Relaxed structures: Im-3m Na(100) on Pnma Cr3C2(101)

6 cells of Na(100) on 3 of Cr3C2(101), with [001] along [010]; the film is strained by +0.5% and +0.0% in the plane and +0.1% along its normal. The learned potential PET-MAD placed the film on the substrate, for up to three pairs of terminations. DFT then relaxed up to 6 Å on each side of the interface, with the rest of the substrate held and the rest of the film rigid, and the same atoms of each slab alone.

The interface (72 C, 108 Cr and 36 Na atoms), relaxed in r2SCAN+rVV10:
216
Lattice="8.3694 0 0 0 12.6128 0 0 0 40.32" pbc="T T F"
Cr 0.692 6.822 7.343
Cr 3.482 6.822 7.343
Cr 6.272 6.822 7.343
C 0.696 3.475 7.599
C 3.486 3.475 7.599
C 6.275 3.475 7.599
C 2.088 8.119 7.61
C 4.878 8.119 7.61
C 7.668 8.119 7.61
Cr 0.693 9.397 7.684
Cr 3.483 9.397 7.684
Cr 6.273 9.397 7.684
Cr 2.09 4.828 7.9
Cr 4.88 4.828 7.9
Cr 7.67 4.828 7.9
Cr 2.092 2.238 8.082
Cr 4.882 2.238 8.082
Cr 7.672 2.238 8.082
Cr 2.093 12.404 8.572
Cr 4.883 12.404 8.572
Cr 7.673 12.404 8.572
C 0.699 11.046 8.701
C 3.489 11.046 8.701
C 6.279 11.046 8.701
C 0.697 5.83 9.03
C 3.487 5.83 9.03
C 6.277 5.83 9.03
C 0.697 1.166 9.146
C 3.487 1.166 9.146
C 6.277 1.166 9.146
Cr 0.698 7.745 9.606
Cr 3.488 7.745 9.606
Cr 6.277 7.745 9.606
Cr 2.093 9.993 9.649
Cr 4.883 9.993 9.649
Cr 7.673 9.993 9.649
Cr 0.696 3.66 9.696
Cr 3.486 3.66 9.696
Cr 6.276 3.66 9.696
Cr 2.091 1.584 10.529
Cr 4.881 1.584 10.529
Cr 7.671 1.584 10.529
Cr 2.091 5.715 10.481
Cr 4.881 5.715 10.481
Cr 7.671 5.715 10.481
Cr 0.696 11.983 10.595
Cr 3.486 11.983 10.595
Cr 6.275 11.983 10.595
C 2.092 7.963 10.954
C 4.882 7.963 10.954
C 7.672 7.963 10.954
C 2.092 3.552 11.141
C 4.882 3.552 11.141
C 7.672 3.552 11.141
Cr 0.698 9.415 11.598
Cr 3.488 9.415 11.598
Cr 6.277 9.415 11.598
C 2.093 10.874 11.617
C 4.883 10.874 11.617
C 7.673 10.874 11.617
C 0.697 1.195 12.036
C 3.487 1.195 12.036
C 6.277 1.195 12.036
Cr 0.697 4.522 12.229
Cr 3.487 4.522 12.229
Cr 6.277 4.522 12.229
Cr 0.697 7.057 12.351
Cr 3.487 7.057 12.351
Cr 6.277 7.057 12.351
Cr 2.092 12.574 12.739
Cr 4.882 12.574 12.739
Cr 7.672 12.574 12.739
Cr 2.092 2.496 12.861
Cr 4.882 2.496 12.861
Cr 7.672 2.496 12.861
C 2.092 5.823 13.053
C 4.882 5.823 13.053
C 7.672 5.823 13.053
C 0.697 8.757 13.486
C 3.487 8.757 13.486
C 6.277 8.757 13.486
Cr 2.092 10.207 13.531
Cr 4.882 10.207 13.531
Cr 7.672 10.207 13.531
C 0.697 3.443 13.96
C 3.487 3.443 13.96
C 6.277 3.443 13.96
C 0.697 11.666 14.024
C 3.487 11.666 14.024
C 6.277 11.666 14.024
Cr 2.092 7.675 14.461
Cr 4.882 7.675 14.461
Cr 7.672 7.675 14.461
Cr 0.697 1.313 14.578
Cr 3.487 1.313 14.578
Cr 6.277 1.313 14.578
Cr 0.697 5.395 14.567
Cr 3.487 5.395 14.567
Cr 6.277 5.395 14.567
Cr 2.092 3.366 15.414
Cr 4.882 3.366 15.414
Cr 7.672 3.366 15.414
Cr 2.092 11.896 15.425
Cr 4.882 11.896 15.425
Cr 7.672 11.896 15.425
Cr 0.697 9.616 15.531
Cr 3.487 9.616 15.531
Cr 6.277 9.616 15.531
C 2.092 1.236 16.032
C 4.882 1.236 16.032
C 7.672 1.236 16.032
C 2.092 5.625 15.968
C 4.882 5.625 15.968
C 7.672 5.625 15.968
Cr 0.696 7.077 16.454
Cr 3.488 7.077 16.455
Cr 6.277 7.079 16.455
C 2.092 8.527 16.484
C 4.883 8.526 16.488
C 7.671 8.526 16.489
C 0.7 11.449 16.955
C 3.484 11.449 16.954
C 6.277 11.446 16.962
Cr 0.7 2.184 17.18
Cr 3.485 2.184 17.181
Cr 6.277 2.189 17.18
Cr 0.695 4.693 17.229
Cr 3.49 4.693 17.23
Cr 6.277 4.699 17.219
Cr 2.092 10.205 17.605
Cr 4.874 10.205 17.601
Cr 7.679 10.205 17.602
Cr 2.092 0.166 17.742
Cr 4.871 0.165 17.731
Cr 7.681 0.164 17.731
C 2.092 3.484 18.029
C 4.887 3.479 18.007
C 7.667 3.478 18.005
C 0.698 6.408 18.362
C 3.487 6.408 18.363
C 6.277 6.408 18.366
Cr 2.092 7.876 18.4
Cr 4.89 7.882 18.404
Cr 7.664 7.883 18.404
C 0.703 1.071 18.93
C 3.481 1.071 18.932
C 6.277 1.067 18.892
C 0.698 9.337 19.046
C 3.486 9.338 19.044
C 6.276 9.33 19.046
Cr 2.092 5.309 19.31
Cr 4.882 5.309 19.301
Cr 7.672 5.308 19.299
Cr 0.702 11.509 19.404
Cr 3.482 11.511 19.405
Cr 6.276 11.497 19.361
Cr 6.277 3.026 19.61
Cr 0.705 3.056 19.585
Cr 3.479 3.056 19.586
Cr 4.895 0.752 20.238
Cr 7.659 0.751 20.235
Cr 2.091 0.807 20.294
Cr 0.71 7.398 20.342
Cr 3.478 7.395 20.338
Cr 2.093 9.642 20.337
Cr 4.88 9.659 20.335
Cr 7.671 9.658 20.336
Cr 6.276 7.393 20.419
C 4.882 3.697 20.764
C 7.672 3.703 20.76
C 2.091 11.573 20.775
C 4.921 11.554 20.802
C 7.632 11.553 20.8
C 2.092 3.557 20.864
C 7.677 6.304 21.149
C 4.877 6.308 21.162
C 2.092 6.357 21.231
Cr 6.276 4.944 21.385
Cr 0.735 4.959 21.361
Cr 3.453 4.959 21.363
Na 0.219 2.409 22.719
Na 3.929 2.401 22.72
Na 0.656 11.276 22.722
Na 3.518 11.32 22.726
Na 6.281 12.587 22.862
Na 3.748 7.471 23.149
Na 0.337 7.439 23.16
Na 6.245 9.358 23.216
Na 6.202 4.919 24.398
Na 2.062 4.774 24.547
Na 2.046 0.739 25.232
Na 2.044 9.403 25.439
Na 4.52 11.355 26.539
Na 7.936 11.357 26.537
Na 4.307 2.85 26.774
Na 8.138 2.853 26.756
Na 4.258 7.007 26.79
Na 8.194 7.002 26.785
Na 2.041 0.748 28.936
Na 6.226 0.748 28.936
Na 2.041 4.952 28.936
Na 6.226 4.952 28.936
Na 2.041 9.157 28.936
Na 6.226 9.157 28.936
Na 4.124 2.84 31.014
Na 8.309 2.84 31.014
Na 4.124 7.044 31.014
Na 8.309 7.044 31.014
Na 4.124 11.248 31.014
Na 8.309 11.248 31.014
Na 2.033 0.742 33.121
Na 6.218 0.742 33.121
Na 2.033 4.946 33.121
Na 6.218 4.946 33.121
Na 2.033 9.15 33.121
Na 6.218 9.15 33.121

The slab of Pnma Cr3C2(101) alone (72 C and 108 Cr atoms), relaxed in r2SCAN+rVV10:
180
Lattice="8.3694 0 0 0 12.6128 0 0 0 28" pbc="T T F"
Cr 0.692 6.822 6.998
Cr 3.482 6.822 6.998
Cr 6.272 6.822 6.998
C 0.696 3.475 7.254
C 3.486 3.475 7.254
C 6.275 3.475 7.254
C 2.088 8.119 7.265
C 4.878 8.119 7.265
C 7.668 8.119 7.265
Cr 0.693 9.397 7.339
Cr 3.483 9.397 7.339
Cr 6.273 9.397 7.339
Cr 2.09 4.828 7.555
Cr 4.88 4.828 7.555
Cr 7.67 4.828 7.555
Cr 2.092 2.238 7.737
Cr 4.882 2.238 7.737
Cr 7.672 2.238 7.737
Cr 2.093 12.404 8.227
Cr 4.883 12.404 8.227
Cr 7.673 12.404 8.227
C 0.699 11.046 8.357
C 3.489 11.046 8.357
C 6.279 11.046 8.357
C 0.697 5.83 8.685
C 3.487 5.83 8.685
C 6.277 5.83 8.685
C 0.697 1.166 8.802
C 3.487 1.166 8.802
C 6.277 1.166 8.802
Cr 0.698 7.745 9.261
Cr 3.488 7.745 9.261
Cr 6.277 7.745 9.261
Cr 2.093 9.993 9.304
Cr 4.883 9.993 9.304
Cr 7.673 9.993 9.304
Cr 0.696 3.66 9.351
Cr 3.486 3.66 9.351
Cr 6.276 3.66 9.351
Cr 2.091 5.715 10.136
Cr 4.881 5.715 10.136
Cr 7.671 5.715 10.136
Cr 2.091 1.584 10.184
Cr 4.881 1.584 10.184
Cr 7.671 1.584 10.184
Cr 0.696 11.983 10.25
Cr 3.486 11.983 10.25
Cr 6.275 11.983 10.25
C 2.092 7.963 10.609
C 4.882 7.963 10.609
C 7.672 7.963 10.609
C 2.092 3.552 10.796
C 4.882 3.552 10.796
C 7.672 3.552 10.796
Cr 0.698 9.415 11.254
Cr 3.488 9.415 11.254
Cr 6.277 9.415 11.254
C 2.093 10.874 11.272
C 4.883 10.874 11.272
C 7.673 10.874 11.272
C 0.697 1.195 11.692
C 3.487 1.195 11.692
C 6.277 1.195 11.692
Cr 0.697 4.522 11.884
Cr 3.487 4.522 11.884
Cr 6.277 4.522 11.884
Cr 0.697 7.057 12.006
Cr 3.487 7.057 12.006
Cr 6.277 7.057 12.006
Cr 2.092 12.574 12.394
Cr 4.882 12.574 12.394
Cr 7.672 12.574 12.394
Cr 2.092 2.496 12.516
Cr 4.882 2.496 12.516
Cr 7.672 2.496 12.516
C 2.092 5.823 12.709
C 4.882 5.823 12.709
C 7.672 5.823 12.709
C 0.697 8.757 13.141
C 3.487 8.757 13.141
C 6.277 8.757 13.141
Cr 2.092 10.207 13.186
Cr 4.882 10.207 13.186
Cr 7.672 10.207 13.186
C 0.697 3.443 13.615
C 3.487 3.443 13.615
C 6.277 3.443 13.615
C 0.697 11.666 13.679
C 3.487 11.666 13.679
C 6.277 11.666 13.679
Cr 2.092 7.675 14.117
Cr 4.882 7.675 14.117
Cr 7.672 7.675 14.117
Cr 0.697 1.313 14.233
Cr 3.487 1.313 14.233
Cr 6.277 1.313 14.233
Cr 0.697 5.395 14.222
Cr 3.487 5.395 14.222
Cr 6.277 5.395 14.222
Cr 2.092 3.366 15.069
Cr 4.882 3.366 15.069
Cr 7.672 3.366 15.069
Cr 2.092 11.896 15.08
Cr 4.882 11.896 15.08
Cr 7.672 11.896 15.08
Cr 0.697 9.616 15.186
Cr 3.487 9.616 15.186
Cr 6.277 9.616 15.186
C 2.092 5.625 15.624
C 4.882 5.625 15.624
C 7.672 5.625 15.624
C 2.092 1.236 15.688
C 4.882 1.236 15.688
C 7.672 1.236 15.688
Cr 0.698 7.08 16.124
Cr 3.487 7.079 16.124
Cr 6.277 7.079 16.124
C 2.092 8.526 16.16
C 4.882 8.525 16.16
C 7.672 8.525 16.16
C 0.697 11.444 16.61
C 3.487 11.444 16.61
C 6.277 11.444 16.611
Cr 0.698 2.181 16.822
Cr 3.487 2.181 16.822
Cr 6.277 2.181 16.822
Cr 0.698 4.699 16.879
Cr 3.487 4.699 16.88
Cr 6.277 4.699 16.88
Cr 2.092 10.206 17.267
Cr 4.882 10.205 17.266
Cr 7.673 10.205 17.266
Cr 2.092 0.162 17.381
Cr 4.881 0.162 17.382
Cr 7.672 0.162 17.381
C 2.092 3.477 17.637
C 4.882 3.477 17.636
C 7.673 3.477 17.636
C 0.698 6.413 18.03
C 3.487 6.413 18.03
C 6.277 6.414 18.031
Cr 2.092 7.875 18.089
Cr 4.882 7.876 18.089
Cr 7.672 7.875 18.089
C 0.697 1.068 18.576
C 3.488 1.069 18.576
C 6.277 1.07 18.575
C 0.698 9.346 18.722
C 3.487 9.345 18.723
C 6.278 9.346 18.724
Cr 2.092 5.302 18.973
Cr 4.882 5.303 18.975
Cr 7.673 5.303 18.974
Cr 0.699 11.547 19.032
Cr 3.487 11.546 19.03
Cr 6.278 11.544 19.027
Cr 0.698 3.037 19.216
Cr 3.487 3.039 19.215
Cr 6.277 3.041 19.212
Cr 2.093 0.821 19.907
Cr 4.883 0.817 19.907
Cr 7.671 0.82 19.907
Cr 2.092 9.69 19.986
Cr 4.882 9.689 19.986
Cr 7.673 9.69 19.986
Cr 0.697 7.366 20.081
Cr 3.488 7.365 20.081
Cr 6.277 7.364 20.08
C 2.091 3.573 20.428
C 4.882 3.575 20.425
C 7.673 3.574 20.427
C 2.093 11.592 20.392
C 4.883 11.589 20.39
C 7.671 11.591 20.391
C 2.092 6.286 20.84
C 4.882 6.286 20.84
C 7.673 6.286 20.841
Cr 0.697 4.888 20.985
Cr 3.486 4.888 20.986
Cr 6.278 4.888 20.986

The strained slab of Im-3m Na(100) alone (36 Na atoms), relaxed in r2SCAN+rVV10:
36
Lattice="8.3694 0 0 0 12.6128 0 0 0 24" pbc="T T F"
Na 4.136 2.844 6.669
Na 8.319 2.845 6.669
Na 4.143 7.037 6.669
Na 8.323 7.04 6.663
Na 4.135 11.25 6.666
Na 8.318 11.258 6.663
Na 2.041 0.738 8.88
Na 6.226 0.738 8.881
Na 2.041 4.941 8.881
Na 6.232 4.942 8.884
Na 2.037 9.147 8.872
Na 6.231 9.146 8.876
Na 4.134 2.839 11.007
Na 8.318 2.837 11.009
Na 4.132 7.045 11.003
Na 8.32 7.045 11.009
Na 4.132 11.244 11.004
Na 8.318 11.247 11.007
Na 2.041 0.735 13.053
Na 6.226 0.735 13.053
Na 2.041 4.94 13.053
Na 6.226 4.94 13.053
Na 2.041 9.144 13.053
Na 6.226 9.144 13.053
Na 4.124 2.827 15.131
Na 8.309 2.827 15.131
Na 4.124 7.032 15.131
Na 8.309 7.032 15.131
Na 4.124 11.236 15.131
Na 8.309 11.236 15.131
Na 2.033 0.729 17.237
Na 6.218 0.729 17.237
Na 2.033 4.933 17.237
Na 6.218 4.933 17.237
Na 2.033 9.137 17.237
Na 6.218 9.137 17.237

The interface (72 C, 108 Cr and 36 Na atoms), relaxed in r2SCAN+rVV10:
216
Lattice="8.3694 0 0 0 12.6128 0 0 0 40.32" pbc="T T F"
C 0.696 3.615 6.802
C 3.486 3.615 6.802
C 6.276 3.615 6.802
Cr 2.092 4.937 7.223
Cr 4.882 4.937 7.223
Cr 7.672 4.937 7.223
Cr 2.092 2.357 7.281
Cr 4.882 2.357 7.281
Cr 7.671 2.357 7.281
Cr 2.091 12.377 7.82
Cr 4.881 12.377 7.82
Cr 7.671 12.377 7.82
C 0.696 11.024 7.982
C 3.486 11.024 7.982
C 6.275 11.024 7.982
C 0.697 1.196 8.245
C 3.487 1.196 8.245
C 6.276 1.196 8.245
C 0.697 5.837 8.315
C 3.487 5.837 8.315
C 6.276 5.837 8.315
Cr 2.092 9.924 8.768
Cr 4.881 9.924 8.768
Cr 7.671 9.924 8.768
Cr 0.697 3.726 8.891
Cr 3.487 3.726 8.891
Cr 6.276 3.726 8.891
Cr 0.697 7.714 8.856
Cr 3.487 7.714 8.856
Cr 6.277 7.714 8.856
Cr 2.091 1.59 9.685
Cr 4.88 1.59 9.685
Cr 7.67 1.59 9.685
Cr 2.091 5.743 9.717
Cr 4.88 5.743 9.717
Cr 7.67 5.743 9.717
Cr 0.696 12.004 9.837
Cr 3.486 12.004 9.837
Cr 6.275 12.004 9.837
C 2.092 7.979 10.154
C 4.882 7.979 10.154
C 7.672 7.979 10.154
C 2.092 3.56 10.349
C 4.882 3.56 10.349
C 7.672 3.56 10.349
Cr 0.697 9.424 10.771
Cr 3.487 9.424 10.771
Cr 6.276 9.424 10.771
C 2.093 10.872 10.798
C 4.883 10.872 10.798
C 7.673 10.872 10.798
C 0.698 1.193 11.187
C 3.487 1.193 11.187
C 6.277 1.193 11.187
Cr 0.696 4.518 11.436
Cr 3.485 4.518 11.436
Cr 6.275 4.518 11.436
Cr 0.696 7.054 11.542
Cr 3.486 7.054 11.542
Cr 6.276 7.054 11.542
Cr 2.092 12.585 11.966
Cr 4.882 12.585 11.966
Cr 7.672 12.585 11.966
Cr 2.092 2.496 12.057
Cr 4.882 2.496 12.057
Cr 7.672 2.496 12.057
C 2.092 5.823 12.249
C 4.882 5.823 12.249
C 7.672 5.823 12.249
C 0.697 8.757 12.682
C 3.487 8.757 12.682
C 6.277 8.757 12.682
Cr 2.092 10.207 12.727
Cr 4.882 10.207 12.727
Cr 7.672 10.207 12.727
C 0.697 3.443 13.156
C 3.487 3.443 13.156
C 6.277 3.443 13.156
C 0.697 11.666 13.22
C 3.487 11.666 13.22
C 6.277 11.666 13.22
Cr 2.092 7.675 13.657
Cr 4.882 7.675 13.657
Cr 7.672 7.675 13.657
Cr 0.697 1.313 13.774
Cr 3.487 1.313 13.774
Cr 6.277 1.313 13.774
Cr 0.697 5.395 13.763
Cr 3.487 5.395 13.763
Cr 6.277 5.395 13.763
Cr 2.092 3.366 14.61
Cr 4.882 3.366 14.61
Cr 7.672 3.366 14.61
Cr 2.092 11.896 14.621
Cr 4.882 11.896 14.621
Cr 7.672 11.896 14.621
Cr 0.697 9.616 14.727
Cr 3.487 9.616 14.727
Cr 6.277 9.616 14.727
C 2.092 1.236 15.228
C 4.882 1.236 15.228
C 7.672 1.236 15.228
C 2.092 5.625 15.164
C 4.882 5.625 15.164
C 7.672 5.625 15.164
Cr 0.697 7.084 15.657
Cr 3.487 7.084 15.657
Cr 6.277 7.084 15.657
C 2.092 8.534 15.702
C 4.882 8.534 15.702
C 7.672 8.534 15.702
C 0.697 11.469 16.135
C 3.487 11.469 16.135
C 6.277 11.469 16.135
Cr 0.698 2.211 16.341
Cr 3.487 2.211 16.341
Cr 6.277 2.212 16.345
Cr 0.696 4.707 16.42
Cr 3.489 4.707 16.42
Cr 6.277 4.707 16.418
Cr 2.092 10.231 16.812
Cr 4.882 10.233 16.813
Cr 7.673 10.233 16.814
Cr 2.092 0.174 16.935
Cr 4.883 0.174 16.935
Cr 7.67 0.174 16.935
C 2.092 3.485 17.227
C 4.884 3.486 17.231
C 7.67 3.486 17.23
C 0.693 6.412 17.567
C 3.492 6.412 17.568
C 6.276 6.41 17.575
Cr 2.094 7.881 17.614
Cr 4.887 7.885 17.617
Cr 7.665 7.886 17.616
C 0.699 1.121 18.028
C 3.484 1.121 18.028
C 6.277 1.124 18.03
C 0.696 9.327 18.24
C 3.488 9.327 18.238
C 6.277 9.327 18.246
Cr 2.093 5.301 18.514
Cr 4.883 5.298 18.515
Cr 7.67 5.297 18.513
Cr 0.695 11.562 18.614
Cr 3.489 11.564 18.613
Cr 6.277 11.565 18.624
Cr 0.693 3.081 18.713
Cr 3.491 3.081 18.715
Cr 6.277 3.083 18.731
Cr 2.091 0.924 19.461
Cr 4.876 0.927 19.451
Cr 7.678 0.925 19.452
Cr 2.093 9.602 19.533
Cr 4.879 9.612 19.537
Cr 7.675 9.609 19.542
Cr 0.716 7.352 19.555
Cr 3.467 7.355 19.568
Cr 6.279 7.356 19.61
C 2.092 11.505 19.995
C 4.885 11.508 20.002
C 7.665 11.506 20.002
C 2.092 3.482 20.224
C 4.874 3.505 20.233
C 7.68 3.503 20.234
C 2.09 6.311 20.428
C 4.877 6.258 20.36
C 7.678 6.259 20.36
Cr 0.731 4.927 20.542
Cr 3.451 4.93 20.547
Cr 6.279 4.933 20.606
Cr 0.723 2.265 21.085
Cr 3.458 2.268 21.091
Cr 6.279 2.297 21.114
Cr 0.692 12.258 21.16
Cr 3.49 12.267 21.16
Cr 6.274 12.307 21.176
C 4.88 1.02 21.569
C 7.673 1.015 21.577
C 2.091 0.98 21.663
Na 8.299 7.71 22.294
Na 4.455 7.78 22.29
Na 2.144 10.215 23.013
Na 4.585 4.32 23.189
Na 8.003 4.31 23.194
Na 6.469 10.394 23.455
Na 4.156 0.596 23.893
Na 0.231 0.672 23.863
Na 2.153 6.965 25.119
Na 6.335 7.016 25.333
Na 2.144 3.2 25.373
Na 6.316 2.918 25.793
Na 0.117 9.627 26.834
Na 4.195 9.671 26.784
Na 0.131 0.755 27.395
Na 4.119 0.783 27.424
Na 0.076 5.204 27.474
Na 4.205 5.21 27.477
Na 2.136 3.061 29.442
Na 6.321 3.061 29.442
Na 2.136 7.266 29.442
Na 6.321 7.266 29.442
Na 2.136 11.47 29.442
Na 6.321 11.47 29.442
Na 0.035 0.949 31.52
Na 4.22 0.949 31.52
Na 0.035 5.153 31.52
Na 4.22 5.153 31.52
Na 0.035 9.357 31.52
Na 4.22 9.357 31.52
Na 2.129 3.055 33.627
Na 6.313 3.055 33.627
Na 2.129 7.259 33.627
Na 6.313 7.259 33.627
Na 2.129 11.463 33.627
Na 6.313 11.463 33.627

The slab of Pnma Cr3C2(101) alone (72 C and 108 Cr atoms), relaxed in r2SCAN+rVV10:
180
Lattice="8.3694 0 0 0 12.6128 0 0 0 28" pbc="T T F"
C 0.696 3.615 6.607
C 3.486 3.615 6.607
C 6.276 3.615 6.607
Cr 2.092 4.937 7.028
Cr 4.882 4.937 7.028
Cr 7.672 4.937 7.028
Cr 2.092 2.357 7.086
Cr 4.882 2.357 7.086
Cr 7.671 2.357 7.086
Cr 2.091 12.377 7.625
Cr 4.881 12.377 7.625
Cr 7.671 12.377 7.625
C 0.696 11.024 7.787
C 3.486 11.024 7.787
C 6.275 11.024 7.787
C 0.697 1.196 8.051
C 3.487 1.196 8.051
C 6.276 1.196 8.051
C 0.697 5.837 8.121
C 3.487 5.837 8.121
C 6.276 5.837 8.121
Cr 2.092 9.924 8.573
Cr 4.881 9.924 8.573
Cr 7.671 9.924 8.573
Cr 0.697 3.726 8.696
Cr 3.487 3.726 8.696
Cr 6.276 3.726 8.696
Cr 0.697 7.714 8.661
Cr 3.487 7.714 8.661
Cr 6.277 7.714 8.661
Cr 2.091 1.59 9.49
Cr 4.88 1.59 9.49
Cr 7.67 1.59 9.49
Cr 2.091 5.743 9.522
Cr 4.88 5.743 9.522
Cr 7.67 5.743 9.522
Cr 0.696 12.004 9.643
Cr 3.486 12.004 9.643
Cr 6.275 12.004 9.643
C 2.092 7.979 9.96
C 4.882 7.979 9.96
C 7.672 7.979 9.96
C 2.092 3.56 10.154
C 4.882 3.56 10.154
C 7.672 3.56 10.154
Cr 0.697 9.424 10.577
Cr 3.487 9.424 10.577
Cr 6.276 9.424 10.577
C 2.093 10.872 10.604
C 4.883 10.872 10.604
C 7.673 10.872 10.604
C 0.698 1.193 10.993
C 3.487 1.193 10.993
C 6.277 1.193 10.993
Cr 0.696 4.518 11.242
Cr 3.485 4.518 11.242
Cr 6.275 4.518 11.242
Cr 0.696 7.054 11.348
Cr 3.486 7.054 11.348
Cr 6.276 7.054 11.348
Cr 2.092 12.585 11.771
Cr 4.882 12.585 11.771
Cr 7.672 12.585 11.771
Cr 2.092 2.496 11.862
Cr 4.882 2.496 11.862
Cr 7.672 2.496 11.862
C 2.092 5.823 12.055
C 4.882 5.823 12.055
C 7.672 5.823 12.055
C 0.697 8.757 12.488
C 3.487 8.757 12.488
C 6.277 8.757 12.488
Cr 2.092 10.207 12.532
Cr 4.882 10.207 12.532
Cr 7.672 10.207 12.532
C 0.697 3.443 12.961
C 3.487 3.443 12.961
C 6.277 3.443 12.961
C 0.697 11.666 13.025
C 3.487 11.666 13.025
C 6.277 11.666 13.025
Cr 2.092 7.675 13.463
Cr 4.882 7.675 13.463
Cr 7.672 7.675 13.463
Cr 0.697 1.313 13.579
Cr 3.487 1.313 13.579
Cr 6.277 1.313 13.579
Cr 0.697 5.395 13.568
Cr 3.487 5.395 13.568
Cr 6.277 5.395 13.568
Cr 2.092 3.366 14.416
Cr 4.882 3.366 14.416
Cr 7.672 3.366 14.416
Cr 2.092 11.896 14.427
Cr 4.882 11.896 14.427
Cr 7.672 11.896 14.427
Cr 0.697 9.616 14.532
Cr 3.487 9.616 14.532
Cr 6.277 9.616 14.532
C 2.092 1.236 15.034
C 4.882 1.236 15.034
C 7.672 1.236 15.034
C 2.092 5.625 14.97
C 4.882 5.625 14.97
C 7.672 5.625 14.97
Cr 0.697 7.084 15.463
Cr 3.487 7.084 15.463
Cr 6.277 7.084 15.463
C 2.092 8.534 15.507
C 4.882 8.534 15.507
C 7.672 8.534 15.507
C 0.697 11.469 15.94
C 3.487 11.469 15.94
C 6.277 11.469 15.94
Cr 0.698 2.211 16.149
Cr 3.487 2.211 16.149
Cr 6.277 2.211 16.149
Cr 0.698 4.708 16.21
Cr 3.487 4.708 16.21
Cr 6.277 4.708 16.21
Cr 2.092 10.234 16.615
Cr 4.882 10.234 16.615
Cr 7.672 10.234 16.615
Cr 2.092 0.172 16.744
Cr 4.882 0.172 16.744
Cr 7.672 0.172 16.744
C 2.092 3.489 17.036
C 4.882 3.489 17.036
C 7.672 3.489 17.036
C 0.697 6.405 17.374
C 3.487 6.405 17.374
C 6.277 6.405 17.374
Cr 2.092 7.87 17.424
Cr 4.882 7.87 17.424
Cr 7.672 7.87 17.424
C 0.697 1.125 17.827
C 3.487 1.125 17.827
C 6.277 1.125 17.827
C 0.697 9.333 18.024
C 3.487 9.333 18.023
C 6.277 9.333 18.023
Cr 2.092 5.284 18.335
Cr 4.882 5.284 18.335
Cr 7.672 5.284 18.335
Cr 0.697 11.576 18.448
Cr 3.487 11.576 18.448
Cr 6.277 11.576 18.448
Cr 0.697 3.089 18.524
Cr 3.487 3.089 18.524
Cr 6.277 3.089 18.524
Cr 2.092 0.911 19.262
Cr 4.882 0.912 19.262
Cr 7.672 0.911 19.262
Cr 2.092 9.622 19.307
Cr 4.882 9.622 19.307
Cr 7.672 9.622 19.307
Cr 0.698 7.419 19.41
Cr 3.487 7.419 19.41
Cr 6.277 7.419 19.41
C 2.092 11.483 19.862
C 4.882 11.483 19.862
C 7.672 11.483 19.862
C 2.092 3.599 20.031
C 4.882 3.599 20.031
C 7.672 3.599 20.031
C 2.092 6.349 20.183
C 4.882 6.349 20.183
C 7.672 6.349 20.183
Cr 0.697 5.001 20.364
Cr 3.487 5.001 20.364
Cr 6.277 5.001 20.364
Cr 0.697 2.346 20.85
Cr 3.487 2.346 20.85
Cr 6.277 2.346 20.85
Cr 0.697 12.379 20.978
Cr 3.487 12.379 20.978
Cr 6.277 12.379 20.978
C 2.092 1.096 21.358
C 4.882 1.096 21.358
C 7.672 1.096 21.357
